Relaxed structures from a DFT study of P substituting for Ru at the coincidence interface of RuAl(110) with Ta-terminated WC-type TaN(0001)

They can include metastable forms and reference structures, such as a clean host or a free molecule. Learned potentials proposed many of the starting structures, and made any amorphous part.

A slab (Al72N60PRu71Ta80), relaxed in r2SCAN with the first 64 atoms held:
284
Lattice="5.9655 8.4365 0 -11.931 8.4365 0 0 0 34.61" pbc="T T F"
N -7.121 5.087 13.635
N -4.138 9.305 13.635
N 0.288 2.91 13.717
N -2.124 4.574 13.695
N 0.577 5.854 13.723
N -4.454 6.329 13.667
N -9.497 6.762 13.686
N 3.271 7.128 13.717
N -1.829 7.568 13.686
N -6.803 8.029 13.68
N 0.858 8.792 13.695
N -9.223 9.69 13.701
N 3.56 10.072 13.723
N -1.472 10.547 13.667
N -6.514 10.981 13.686
N 1.154 11.786 13.686
N -3.82 12.247 13.68
N -8.938 12.615 13.714
N -6.24 13.908 13.701
N -5.955 16.833 13.714
Ta -5.48 4.962 15.148
Ta -7.744 6.663 15.117
Ta -5.074 7.925 15.134
Ta -2.498 9.18 15.148
Ta -4.761 10.881 15.117
Ta -2.091 12.143 15.134
Ta -0.699 1.495 15.214
Ta -3.192 3.158 15.166
Ta -0.463 4.375 15.161
Ta 2.284 5.713 15.214
Ta -2.798 6.119 15.161
Ta -0.21 7.376 15.166
Ta -10.173 8.265 15.16
Ta 2.52 8.593 15.161
Ta -7.499 9.578 15.185
Ta 0.185 10.337 15.161
Ta -9.926 11.238 15.174
Ta -7.19 12.484 15.16
Ta -4.517 13.796 15.185
Ta -6.944 15.456 15.174
Ru -2.602 7.623 17.318
Ru 0.381 11.841 17.318
Ru 0.407 3.446 17.375
Ru -8.766 7.546 17.354
Ru -5.931 7.513 17.41
Ru 3.39 7.664 17.375
Ru -2.948 11.731 17.41
Ru -5.783 11.764 17.354
Ru -8.652 11.877 17.371
Ru -5.669 16.095 17.371
Ru -2.416 3.528 17.461
Ru 0.566 7.746 17.461
Al -7.264 5.331 17.554
Al -4.137 5.532 17.618
Al -1.043 5.674 17.604
Al -4.282 9.549 17.554
Al -10.13 9.738 17.606
Al -1.155 9.75 17.618
Al 1.939 9.892 17.604
Al -7.148 13.956 17.606
Al -1.139 1.342 17.839
Al 1.844 5.56 17.839
Al -7.227 9.692 17.823
Al -4.244 13.91 17.823
P -4.494 6.275 4.702
Ta -0.69 1.532 6.522
Ta -3.07 3.196 6.515
Ta -0.371 4.475 6.527
Ta -5.492 4.851 6.475
Ta 2.305 5.748 6.527
Ta -2.738 6.152 6.479
Ta -7.859 6.592 6.502
Ta -0.076 7.416 6.521
Ta -5.183 7.889 6.471
Ta -10.229 8.283 6.515
Ta 2.596 8.697 6.52
Ta -2.478 9.115 6.509
Ta -7.558 9.566 6.517
Ta 0.19 10.354 6.513
Ta -4.88 10.823 6.509
Ta -9.934 11.234 6.519
Ta -2.197 12.048 6.506
Ta -7.252 12.512 6.52
Ta -4.564 13.771 6.509
Ta -6.95 15.455 6.522
N -4.467 6.304 7.93
N 0.307 2.93 7.995
N -2.074 4.604 7.987
N 0.609 5.879 7.995
N 3.29 7.151 7.993
N -1.773 7.571 7.981
N -6.863 8.006 7.975
N 0.903 8.828 7.987
N -4.167 9.274 7.973
N -9.241 9.689 7.988
N 3.584 10.104 7.985
N -1.491 10.512 7.971
N -6.557 10.96 7.983
N 1.199 11.771 7.98
N -3.873 12.22 7.975
N -8.94 12.639 7.994
N -1.198 13.475 7.972
N -6.255 13.909 7.986
N -3.565 15.172 7.972
N -5.957 16.857 7.989
Ta -0.689 1.526 9.401
Ta -3.076 3.21 9.388
Ta -0.391 4.474 9.401
Ta -5.459 4.901 9.363
Ta 2.296 5.744 9.405
Ta -2.775 6.164 9.37
Ta -7.841 6.599 9.372
Ta -0.091 7.426 9.395
Ta -5.159 7.862 9.361
Ta -10.231 8.284 9.392
Ta 2.592 8.693 9.398
Ta -2.477 9.119 9.375
Ta -7.545 9.553 9.388
Ta 0.207 10.381 9.384
Ta -4.861 10.819 9.379
Ta -9.935 11.232 9.399
Ta -2.177 12.078 9.375
Ta -7.248 12.504 9.395
Ta -4.561 13.771 9.385
Ta -6.95 15.452 9.399
N 0.3 2.922 10.848
N -2.088 4.61 10.833
N -7.142 5.054 10.81
N 0.601 5.873 10.847
N -4.463 6.312 10.808
N 3.283 7.142 10.849
N -1.786 7.567 10.825
N -6.843 8.013 10.818
N 0.897 8.827 10.836
N -4.162 9.271 10.811
N -9.232 9.688 10.839
N 3.583 10.092 10.844
N -1.481 10.529 10.819
N -6.551 10.958 10.831
N 1.197 11.788 10.824
N -3.862 12.233 10.82
N -8.942 12.636 10.848
N -6.248 13.908 10.839
N -3.567 15.176 10.828
N -5.959 16.855 10.846
Ta -7.83 6.614 12.249
Ta -5.146 7.875 12.247
Ta -0.7 1.512 12.304
Ta -3.09 3.195 12.277
Ta -0.406 4.463 12.287
Ta -5.453 4.913 12.252
Ta 2.283 5.73 12.305
Ta -2.783 6.158 12.263
Ta -0.108 7.412 12.279
Ta -10.226 8.288 12.278
Ta 2.577 8.681 12.287
Ta -2.471 9.13 12.256
Ta -7.533 9.563 12.281
Ta 0.201 10.377 12.268
Ta -4.848 10.832 12.251
Ta -9.938 11.225 12.287
Ta -2.162 12.094 12.251
Ta -7.244 12.506 12.279
Ta -4.55 13.782 12.281
Ta -6.954 15.443 12.287
Al -4.136 3.451 19.611
Ru -5.679 5.505 19.608
Ru -2.641 5.545 19.635
Al -4.175 7.594 19.601
Al -1.156 7.669 19.61
Ru -2.698 9.723 19.605
Ru 0.341 9.764 19.637
Al -1.194 11.812 19.602
Ru 0.361 1.3 19.729
Al -1.115 3.431 19.717
Al 1.816 3.441 19.679
Ru 3.345 5.52 19.73
Ru 0.317 5.557 19.704
Al -10.143 7.586 19.668
Al -7.212 7.596 19.697
Al 1.869 7.649 19.716
Al 4.798 7.66 19.68
Ru -8.698 9.727 19.713
Ru -5.661 9.683 19.664
Ru 3.3 9.775 19.702
Al -7.161 11.803 19.668
Al -4.23 11.815 19.697
Ru -5.716 13.946 19.714
Ru -2.678 13.9 19.665
Ru -2.667 7.631 21.741
Al -1.184 9.739 21.744
Ru 0.318 11.849 21.741
Al -1.168 1.313 21.814
Ru -2.673 3.418 21.774
Ru 0.325 3.425 21.804
Al -7.148 5.499 21.772
Al -4.155 5.52 21.75
Al -1.195 5.527 21.806
Al 1.822 5.532 21.811
Ru -8.652 7.606 21.787
Ru -5.654 7.609 21.762
Ru 0.307 7.636 21.772
Ru 3.308 7.647 21.805
Al -10.131 9.734 21.85
Al -7.153 9.715 21.791
Al -4.158 9.719 21.775
Al 1.8 9.747 21.802
Ru -8.634 11.84 21.793
Ru -5.67 11.825 21.785
Ru -2.674 11.825 21.763
Al -4.171 13.932 21.791
Ru -5.65 16.056 21.791
Al -7.147 13.954 21.853
Ru 0.307 1.303 23.924
Al -4.163 3.41 23.881
Al -1.186 3.42 23.898
Al 1.812 3.407 23.904
Ru -5.652 5.515 23.875
Ru -2.679 5.518 23.924
Ru 0.318 5.524 23.899
Ru 3.297 5.519 23.929
Al -10.133 7.624 23.9
Al -7.148 7.616 23.878
Al -4.153 7.62 23.871
Al -1.19 7.621 23.88
Al 1.803 7.636 23.89
Al 4.796 7.627 23.904
Ru -8.629 9.728 23.916
Ru -5.654 9.724 23.891
Ru -2.667 9.734 23.885
Ru 0.301 9.736 23.888
Ru 3.298 9.741 23.912
Al -7.145 11.838 23.899
Al -4.165 11.832 23.879
Al -1.177 11.843 23.863
Ru -5.646 13.946 23.925
Ru -2.68 13.945 23.896
Al -1.168 1.295 26.022
Ru -2.671 3.416 26.04
Ru 0.315 3.415 25.99
Al -7.152 5.51 25.976
Al -4.183 5.514 25.989
Al -1.165 5.517 25.995
Al 1.806 5.519 26.005
Ru -8.636 7.62 25.987
Ru -5.656 7.614 25.97
Ru -2.678 7.619 26.026
Ru 0.307 7.622 25.98
Ru 3.299 7.63 25.989
Al -10.125 9.735 26.015
Al -7.14 9.729 26.005
Al -4.177 9.735 25.994
Al -1.171 9.737 26.001
Al 1.788 9.73 26.006
Ru -8.631 11.842 25.998
Ru -5.654 11.838 25.99
Ru -2.675 11.835 25.97
Ru 0.308 11.848 25.971
Al -4.159 13.947 26.026
Al -7.141 13.954 26.036
Ru -5.648 16.061 26.001
Al -4.235 7.657 28.048
Ru 0.332 1.269 28.115
Al -4.221 3.37 28.054
Al -1.111 3.363 28.062
Al 1.808 3.383 28.076
Ru -5.697 5.504 28.06
Ru 0.344 5.524 28.077
Ru 3.275 5.519 28.113
Al -10.109 7.605 28.084
Al -7.146 7.647 28.062
Al 4.779 7.618 28.084
Al -1.137 7.654 28.054
Al 1.816 7.657 28.069
Ru -8.63 9.732 28.104
Ru -2.688 9.699 28.081
Ru 0.307 9.73 28.109
Ru -5.666 9.756 28.1
Ru 3.301 9.763 28.096
Al -4.15 11.847 28.07
Al -1.2 11.8 28.058
Al -7.151 11.863 28.085
Ru -5.646 13.95 28.121
Ru -2.644 13.943 28.097

A slab (Al72N60PRu71Ta80), relaxed in r2SCAN with the first 64 atoms held:
284
Lattice="5.9655 8.4365 0 -11.931 8.4365 0 0 0 34.61" pbc="T T F"
N -7.121 5.087 13.635
N -4.138 9.305 13.635
N 0.288 2.91 13.717
N -2.124 4.574 13.695
N 0.577 5.854 13.723
N -4.454 6.329 13.667
N -9.497 6.762 13.686
N 3.271 7.128 13.717
N -1.829 7.568 13.686
N -6.803 8.029 13.68
N 0.858 8.792 13.695
N -9.223 9.69 13.701
N 3.56 10.072 13.723
N -1.472 10.547 13.667
N -6.514 10.981 13.686
N 1.154 11.786 13.686
N -3.82 12.247 13.68
N -8.938 12.615 13.714
N -6.24 13.908 13.701
N -5.955 16.833 13.714
Ta -5.48 4.962 15.148
Ta -7.744 6.663 15.117
Ta -5.074 7.925 15.134
Ta -2.498 9.18 15.148
Ta -4.761 10.881 15.117
Ta -2.091 12.143 15.134
Ta -0.699 1.495 15.214
Ta -3.192 3.158 15.166
Ta -0.463 4.375 15.161
Ta 2.284 5.713 15.214
Ta -2.798 6.119 15.161
Ta -0.21 7.376 15.166
Ta -10.173 8.265 15.16
Ta 2.52 8.593 15.161
Ta -7.499 9.578 15.185
Ta 0.185 10.337 15.161
Ta -9.926 11.238 15.174
Ta -7.19 12.484 15.16
Ta -4.517 13.796 15.185
Ta -6.944 15.456 15.174
Ru -2.602 7.623 17.318
Ru 0.381 11.841 17.318
Ru 0.407 3.446 17.375
Ru -8.766 7.546 17.354
Ru -5.931 7.513 17.41
Ru 3.39 7.664 17.375
Ru -2.948 11.731 17.41
Ru -5.783 11.764 17.354
Ru -8.652 11.877 17.371
Ru -5.669 16.095 17.371
Ru -2.416 3.528 17.461
Ru 0.566 7.746 17.461
Al -7.264 5.331 17.554
Al -4.137 5.532 17.618
Al -1.043 5.674 17.604
Al -4.282 9.549 17.554
Al -10.13 9.738 17.606
Al -1.155 9.75 17.618
Al 1.939 9.892 17.604
Al -7.148 13.956 17.606
Al -1.139 1.342 17.839
Al 1.844 5.56 17.839
Al -7.227 9.692 17.823
Al -4.244 13.91 17.823
Ta -0.691 1.522 6.522
Ta -3.074 3.207 6.514
Ta -0.391 4.473 6.52
Ta -5.459 4.899 6.502
Ta 2.291 5.741 6.522
Ta -2.775 6.161 6.508
Ta -7.848 6.593 6.503
Ta -0.091 7.425 6.514
Ta -5.162 7.855 6.5
Ta -10.237 8.279 6.515
Ta 2.591 8.691 6.52
Ta -2.476 9.117 6.502
Ta -7.552 9.546 6.509
Ta 0.208 10.379 6.508
Ta -4.866 10.811 6.503
Ta -9.939 11.228 6.52
Ta -2.179 12.074 6.5
Ta -7.254 12.497 6.515
Ta -4.569 13.764 6.509
Ta -6.956 15.446 6.52
N 0.303 2.928 7.991
N -2.081 4.614 7.983
N 0.602 5.879 7.989
N -4.464 6.308 7.97
N 3.286 7.146 7.991
N -1.781 7.57 7.975
N -6.851 8.002 7.971
N 0.902 8.832 7.983
N -4.166 9.265 7.968
N -9.24 9.685 7.984
N 3.585 10.097 7.989
N -1.481 10.527 7.97
N -6.555 10.953 7.977
N 1.202 11.788 7.976
N -3.868 12.22 7.971
N -8.944 12.634 7.989
N -1.183 13.483 7.968
N -6.258 13.903 7.984
N -3.572 15.171 7.977
N -5.961 16.852 7.989
Ta -0.691 1.524 9.401
Ta -3.075 3.209 9.39
Ta -0.392 4.474 9.397
Ta -5.456 4.905 9.374
Ta 2.292 5.742 9.401
Ta -2.774 6.166 9.381
Ta -7.841 6.6 9.374
Ta -0.092 7.428 9.39
Ta -5.157 7.863 9.372
Ta -10.232 8.282 9.391
Ta 2.591 8.692 9.397
Ta -2.473 9.124 9.374
Ta -7.545 9.551 9.384
Ta 0.209 10.384 9.381
Ta -4.859 10.818 9.374
Ta -9.936 11.23 9.397
Ta -2.174 12.081 9.372
Ta -7.249 12.5 9.391
Ta -4.562 13.769 9.384
Ta -6.953 15.448 9.397
N 0.299 2.922 10.847
N -2.086 4.61 10.835
N -7.143 5.055 10.811
N 0.6 5.873 10.844
N -4.462 6.313 10.817
N 3.282 7.14 10.847
N -1.784 7.57 10.825
N -6.844 8.014 10.819
N 0.896 8.828 10.835
N -4.16 9.273 10.811
N -9.232 9.688 10.838
N 3.583 10.091 10.844
N -1.479 10.532 10.817
N -6.551 10.957 10.828
N 1.199 11.788 10.825
N -3.861 12.232 10.819
N -8.943 12.635 10.845
N -6.249 13.906 10.838
N -3.568 15.175 10.828
N -5.96 16.853 10.845
Ta -7.831 6.614 12.25
Ta -4.848 10.832 12.25
Ta -0.7 1.511 12.303
Ta -3.09 3.194 12.278
Ta -0.406 4.463 12.286
Ta -5.453 4.913 12.256
Ta 2.282 5.729 12.303
Ta -2.781 6.159 12.267
Ta -0.107 7.413 12.278
Ta -5.145 7.876 12.25
Ta -10.227 8.287 12.277
Ta 2.577 8.681 12.286
Ta -2.47 9.131 12.256
Ta -7.533 9.563 12.28
Ta 0.201 10.377 12.267
Ta -9.938 11.224 12.286
Ta -2.162 12.094 12.25
Ta -7.244 12.506 12.277
Ta -4.55 13.781 12.28
Ta -6.955 15.442 12.286
Al -4.138 3.446 19.608
Ru -5.681 5.502 19.606
Ru -2.642 5.541 19.632
Al -4.175 7.592 19.598
Al -1.155 7.666 19.609
Ru -2.698 9.722 19.604
Ru 0.341 9.759 19.636
Al -1.194 11.81 19.602
Ru 0.362 1.294 19.728
Al -1.113 3.425 19.713
Al 1.818 3.435 19.678
Ru 3.349 5.513 19.731
Ru 0.319 5.551 19.702
Al -10.145 7.582 19.673
Al -7.215 7.594 19.697
Al 1.871 7.644 19.716
Al 4.8 7.656 19.682
Ru -8.697 9.722 19.716
Ru -5.662 9.68 19.664
Ru 3.3 9.768 19.701
Al -7.16 11.798 19.673
Al -4.231 11.812 19.7
Ru -5.715 13.941 19.723
Ru -2.682 13.898 19.666
Al -4.161 5.512 21.737
Ru -2.669 7.627 21.734
Al -1.183 9.732 21.747
Ru 0.315 11.841 21.738
Al -1.166 1.301 21.814
Ru -2.672 3.405 21.765
Ru 0.327 3.414 21.8
Al -7.159 5.493 21.765
Al -1.19 5.519 21.791
Al 1.833 5.522 21.804
Ru -8.651 7.601 21.793
Ru -5.656 7.605 21.758
Ru 0.31 7.628 21.769
Ru 3.311 7.634 21.806
Al -7.148 9.71 21.793
Al -4.16 9.715 21.775
Al 1.798 9.737 21.802
Ru -8.635 11.828 21.798
Ru -5.668 11.823 21.795
Ru -2.676 11.821 21.765
Al -4.167 13.927 21.811
Ru -5.653 16.042 21.8
Al -10.136 9.722 21.852
Al -7.151 13.943 21.871
Ru -5.678 5.504 23.85
Ru 0.302 1.283 23.931
Al -4.162 3.398 23.867
Al -1.184 3.405 23.887
Al 1.803 3.387 23.91
Ru -2.68 5.508 23.881
Ru 0.341 5.512 23.873
Al -10.129 7.61 23.907
Al -7.139 7.614 23.885
Al -4.157 7.613 23.86
Al -1.192 7.614 23.867
Al 1.803 7.632 23.893
Al 4.785 7.613 23.915
Ru -8.63 9.716 23.915
Ru -5.65 9.722 23.899
Ru -2.671 9.713 23.891
Ru 0.302 9.726 23.892
Ru 3.299 9.74 23.915
Al -7.15 11.83 23.908
Al -4.155 11.825 23.89
Al -1.179 11.824 23.867
Ru -5.647 13.934 23.949
Ru -2.666 13.937 23.925
Ru 3.283 5.505 23.956
Al -4.237 5.505 25.866
Al -1.113 5.503 25.873
Al -1.205 1.269 26.03
Ru 0.288 3.376 26.003
Ru -2.669 3.466 26.047
Al -7.095 5.508 26.039
Ru -2.68 7.548 26.032
Ru -8.618 7.606 25.991
Ru -5.632 7.627 25.985
Ru 0.285 7.621 25.983
Ru 3.277 7.597 25.999
Al -10.119 9.712 26.011
Al -7.146 9.726 26.001
Al -4.143 9.735 26.005
Al -1.197 9.725 25.995
Al 1.813 9.718 26
Ru -8.65 11.831 26.003
Ru -5.653 11.831 25.994
Ru -2.656 11.842 25.981
Ru 0.331 11.824 25.974
Ru -5.651 16.043 26.005
Al 1.746 5.495 26.063
Al -7.154 13.937 26.069
Al -4.146 13.939 26.06
P -2.677 5.498 27.909
Ru 0.354 1.208 28.105
Al -1.153 3.203 28.092
Al -4.177 3.265 28.07
Al 1.754 3.403 28.086
Ru -5.407 5.518 28.106
Ru 0.056 5.482 28.117
Ru 3.217 5.501 28.131
Al -10.08 7.563 28.084
Al -7.093 7.592 28.074
Al 1.717 7.553 28.087
Al 4.777 7.568 28.099
Al -1.18 7.729 28.068
Al -4.192 7.79 28.078
Ru 3.265 9.642 28.117
Ru -8.631 9.716 28.097
Ru 0.305 9.717 28.091
Ru -5.693 9.787 28.092
Ru -2.65 9.791 28.103
Al -7.183 11.874 28.086
Al -4.151 11.865 28.086
Al -1.101 11.88 28.076
Ru -5.648 13.934 28.139
Ru -2.592 13.931 28.118
